Relaxed structures: I4/mmm In(110) on P4/nmm TaMoN(001)

4 cells of In(110) on 5 of TaMoN(001), with [1-1-1] along [120]; the film is strained by +3.9% and +2.9% in the plane and −5.2% along its normal. The learned potential PET-MAD placed the film on the substrate, for up to three pairs of terminations. DFT then relaxed up to 6 Å on each side of the interface, with the rest of the substrate held and the rest of the film rigid, and the same atoms of each slab alone.

The interface (In20Mo20N20Ta20), relaxed in r2SCAN+rVV10:
80
Lattice="3.0719 6.1437 0 -6.1437 3.0719 0 0 0 38.4" pbc="T T F"
N -0.003 1.529 6.593
N -3.075 4.601 6.593
N -0.003 4.601 6.593
N -3.075 7.673 6.593
N -0.003 7.673 6.593
Ta -4.61 3.066 6.957
Ta -1.538 3.066 6.957
Ta -4.61 6.137 6.957
Ta -1.538 6.137 6.957
Ta 1.534 6.137 6.957
Mo -0.005 1.532 8.788
Mo -3.076 4.604 8.788
Mo -0.005 4.604 8.788
Mo -3.076 7.676 8.788
Mo -0.005 7.676 8.788
Mo -4.614 3.068 10.274
Mo -1.542 3.068 10.274
Mo 1.53 3.068 10.274
Mo -1.542 6.14 10.274
Mo 1.53 6.14 10.274
Ta -3.072 1.536 12.109
Ta 0 1.536 12.109
Ta -3.072 4.608 12.109
Ta 0 4.608 12.109
Ta -3.072 7.68 12.109
N -4.608 3.072 12.447
N -1.536 3.072 12.447
N 1.536 3.072 12.447
N -1.536 6.144 12.447
N 1.536 6.144 12.447
N -3.072 1.536 14.364
N 0 1.536 14.364
N -3.072 4.608 14.364
N 0 4.608 14.364
N -3.072 7.68 14.364
Ta -4.608 3.072 14.702
Ta -1.536 3.072 14.702
Ta 1.536 3.072 14.702
Ta -1.536 6.144 14.702
Ta 1.536 6.144 14.702
Mo -3.074 1.537 16.548
Mo -0.002 1.537 16.549
Mo -0.001 4.609 16.548
Mo -3.074 7.682 16.549
Mo -3.074 4.61 16.552
Mo -4.61 3.073 18.027
Mo -1.538 3.074 18.027
Mo 1.532 3.075 18.027
Mo -1.537 6.147 18.027
Mo 1.532 6.146 18.027
Ta -3.074 4.611 19.934
Ta -3.072 1.541 19.986
Ta -0.003 1.54 19.972
Ta -0.01 4.62 19.986
Ta -3.081 7.678 19.977
N -4.608 3.08 20.167
N -1.543 3.08 20.168
N 1.534 3.072 20.172
N -1.546 6.146 20.171
N 1.533 6.147 20.178
In 0.285 1.297 22.915
In -3.13 7.367 22.936
In -2.897 1.938 22.967
In -0.37 4.67 22.959
In -3.118 4.616 24.152
In 1.656 6.026 25.038
In 0.234 2.912 25.308
In -1.353 7.222 25.305
In -2.061 1.947 27.339
In -5.133 3.483 27.339
In -0.525 5.019 27.339
In -3.597 6.554 27.339
In 0.244 2.709 29.553
In -2.828 4.245 29.553
In 1.779 5.781 29.553
In -1.292 7.317 29.553
In -2.06 1.945 31.767
In -5.132 3.481 31.767
In -0.524 5.017 31.767
In -3.596 6.553 31.767

The strained slab of I4/mmm In(110) alone (In20), relaxed in r2SCAN+rVV10:
20
Lattice="3.0719 6.1437 0 -6.1437 3.0719 0 0 0 22.4" pbc="T T F"
In -2.176 2.102 6.701
In -5.247 3.637 6.701
In -0.64 5.173 6.701
In -3.712 6.709 6.701
In 0.129 2.869 8.758
In -2.943 4.405 8.758
In 1.665 5.941 8.758
In -1.407 7.477 8.758
In -2.174 2.099 11.203
In -5.245 3.635 11.203
In -0.638 5.171 11.203
In -3.709 6.707 11.203
In 0.131 2.861 13.417
In -2.94 4.397 13.417
In 1.667 5.933 13.417
In -1.404 7.469 13.417
In -2.172 2.097 15.631
In -5.244 3.633 15.631
In -0.636 5.169 15.631
In -3.708 6.705 15.631
